Relaxed structures from a DFT study of the aqueous equilibrium [Ga(C2H3N3)(H2O)5]³⁺ + C2H3N3 ⇌ [Ga(C2H3N3)2(H2O)4]³⁺ + H2O; ligand, in any protonation state: 1,2,4-triazole

They can include metastable forms and fragments. Learned potentials proposed many of the starting structures.

A dissolved species (4 C, 1 Ga, 14 H, 6 N and 4 O atoms, charge +3, singlet), relaxed in B3LYP-D4 in a continuum of water:
29
pbc="F F F"
Ga 0.01 0.069 -0.021
C 3.721 -1.538 -0.401
N 4.137 -0.358 0.137
C 3.034 0.379 0.363
N 1.99 -0.33 -0.025
N 2.417 -1.539 -0.507
H 4.389 -2.346 -0.694
H 3.015 1.379 0.789
C -3.941 0.123 0.917
N -4.079 0.732 -0.294
C -2.847 0.836 -0.822
N -1.995 0.309 0.037
N -2.678 -0.142 1.135
H -4.768 -0.1 1.588
H -2.605 1.277 -1.786
O 0.065 0.981 -1.828
O -0.21 -1.721 -0.956
O 0.384 1.89 0.782
O -0.167 -0.681 1.857
H 0.219 -1.559 2.019
H 0.292 1.96 1.748
H 0.794 1.609 -1.983
H -0.822 -2.354 -0.54
H 5.101 -0.081 0.335
H -4.951 1.052 -0.722
H -1.133 -0.741 2.062
H 0.033 0.393 -2.604
H 0.682 -2.149 -0.985
H -0.091 2.649 0.4

A dissolved species (4 C, 1 Ga, 14 H, 6 N and 4 O atoms, charge +3, singlet), relaxed in B3LYP-D4 in a continuum of water:
29
pbc="F F F"
Ga 0.784 -0.007 0.527
C 0.278 -0.347 -3.488
N -0.182 -1.594 -3.189
C -0.102 -1.729 -1.853
N 0.388 -0.606 -1.364
N 0.63 0.269 -2.388
H 0.337 0.058 -4.497
H -0.39 -2.61 -1.285
C -3.123 0.371 1.574
N -3.001 1.625 1.055
C -1.729 1.751 0.634
N -1.106 0.617 0.89
N -1.978 -0.257 1.482
H -4.041 -0.03 1.998
H -1.299 2.634 0.167
O 1.346 0.752 2.33
O 0.229 -1.774 1.318
O 1.323 1.761 -0.269
O 2.652 -0.791 0.334
H -0.524 -2.295 -3.849
H -3.733 2.336 0.992
H 0.957 0.326 3.115
H 2.3 0.834 2.504
H 0.777 -2.137 2.036
H -0.693 -1.677 1.661
H 2.197 2.115 -0.028
H 1.292 1.674 -1.253
H 3.24 -0.341 -0.299
H 3.173 -0.927 1.145

A dissolved species (4 C, 1 Ga, 14 H, 6 N and 4 O atoms, charge +3, singlet), relaxed in B3LYP-D4 in a continuum of water:
29
pbc="F F F"
Ga 0.342 -0.488 -0.722
C 1.26 3.3 0.428
N -0.004 3.59 0.011
C -0.538 2.441 -0.443
N 0.37 1.494 -0.307
N 1.504 2.027 0.241
H 1.948 4.03 0.849
H -1.54 2.323 -0.85
C -2.371 -1.403 2.149
N -1.279 -1.535 2.954
C -0.2 -1.274 2.194
N -0.624 -0.995 0.977
N -1.991 -1.074 0.941
H -3.397 -1.553 2.48
H 0.834 -1.293 2.53
O 1.174 -0.118 -2.538
O -1.467 -0.35 -1.597
O 0.555 -2.472 -1.147
O 2.154 -0.568 0.137
H -0.463 4.503 0.035
H -1.276 -1.786 3.945
H 2.106 -0.379 -2.648
H 0.7 -0.448 -3.323
H -2.139 -0.633 -0.928
H -1.608 -0.886 -2.397
H -0.169 -3.071 -0.892
H 0.799 -2.708 -2.059
H 2.865 -1.03 -0.341
H 2.455 0.355 0.321

A dissolved species (4 C, 1 Ga, 14 H, 6 N and 4 O atoms, charge +3, singlet), relaxed in B3LYP-D4 in a continuum of water:
29
pbc="F F F"
Ga 0.787 -0.474 0.141
C -2.793 -1.83 -1.226
N -3.214 -1.603 0.05
C -2.155 -1.125 0.73
N -1.135 -1.064 -0.104
N -1.529 -1.507 -1.337
H -3.427 -2.221 -2.019
H -2.15 -0.842 1.78
C -0.1 3.45 0.663
N -0.029 3.51 -0.696
C 0.282 2.274 -1.126
N 0.393 1.496 -0.066
N 0.155 2.231 1.065
H -0.334 4.3 1.301
H 0.415 1.975 -2.164
O 1.294 -2.408 0.531
O 0.99 -0.753 -1.838
O 2.78 -0.045 0.194
O 0.532 -0.216 2.121
H -4.15 -1.766 0.424
H -0.182 4.334 -1.282
H 1.9 -2.568 1.276
H 1.642 -2.918 -0.222
H 1.766 -1.248 -2.155
H 0.177 -1.198 -2.18
H 3.055 0.743 0.696
H 3.38 -0.764 0.46
H 0.397 0.75 2.281
H 1.253 -0.513 2.704

A dissolved species with 12 outer waters (4 C, 1 Ga, 38 H, 6 N and 16 O atoms, charge +3, singlet), relaxed in B3LYP-D4 in a continuum of water:
65
pbc="F F F"
Ga 0.007 -0.087 0.154
C -3.605 -0.691 -1.667
N -4.123 -0.483 -0.427
C -3.072 -0.252 0.382
N -1.967 -0.317 -0.338
N -2.296 -0.595 -1.636
H -4.204 -0.905 -2.55
H -3.129 -0.049 1.448
C -0.54 3.907 0.884
N -0.397 4.03 -0.462
C -0.17 2.788 -0.931
N -0.175 1.951 0.089
N -0.409 2.65 1.241
H -0.731 4.741 1.556
H -0.013 2.525 -1.974
O 0.132 -2.091 0.353
O 0.381 -0.186 -1.795
O 1.965 0.129 0.555
O -0.482 0.015 2.112
H -5.143 -0.501 -0.151
H -0.451 4.915 -1.026
H 0.086 -2.407 1.27
H 0.914 -2.577 -0.075
H 1.173 -0.712 -2.15
H -0.436 -0.47 -2.26
H 2.156 0.871 1.224
H 2.408 -0.685 0.93
H -0.478 0.953 2.394
H 0.147 -0.501 2.704
O 3.078 -2.07 1.576
H 4.031 -2.06 1.749
H 2.93 -2.665 0.799
O 2.423 2.037 2.272
H 1.569 2.501 2.298
H 2.507 1.603 3.161
O -0.555 6.384 -1.874
H -1.176 6.358 -2.62
H 0.288 6.664 -2.265
O 3.959 0.543 -1.41
H 3.255 0.543 -0.726
H 3.895 1.411 -1.838
O 2.79 -1.864 -5.304
H 2.442 -1.144 -5.854
H 2.298 -2.65 -5.593
O 2.655 0.662 4.609
H 2.12 -0.124 4.351
H 2.192 1.048 5.368
O -6.761 -0.515 0.222
H -7.034 0.278 0.746
H -7.029 -1.28 0.756
O 2.021 -5.876 -1.458
H 2.554 -6.477 -0.912
H 1.12 -6.235 -1.404
O 1.229 -1.432 3.495
H 0.878 -2.18 4.002
H 1.887 -1.805 2.861
O 2.204 -3.263 -0.672
H 2.134 -4.206 -0.962
H 2.407 -2.712 -1.469
O 2.508 -1.418 -2.622
H 3.17 -0.737 -2.347
H 2.61 -1.561 -3.595
O -7.51 1.719 1.64
H -7.864 2.414 1.062
H -6.771 2.142 2.104
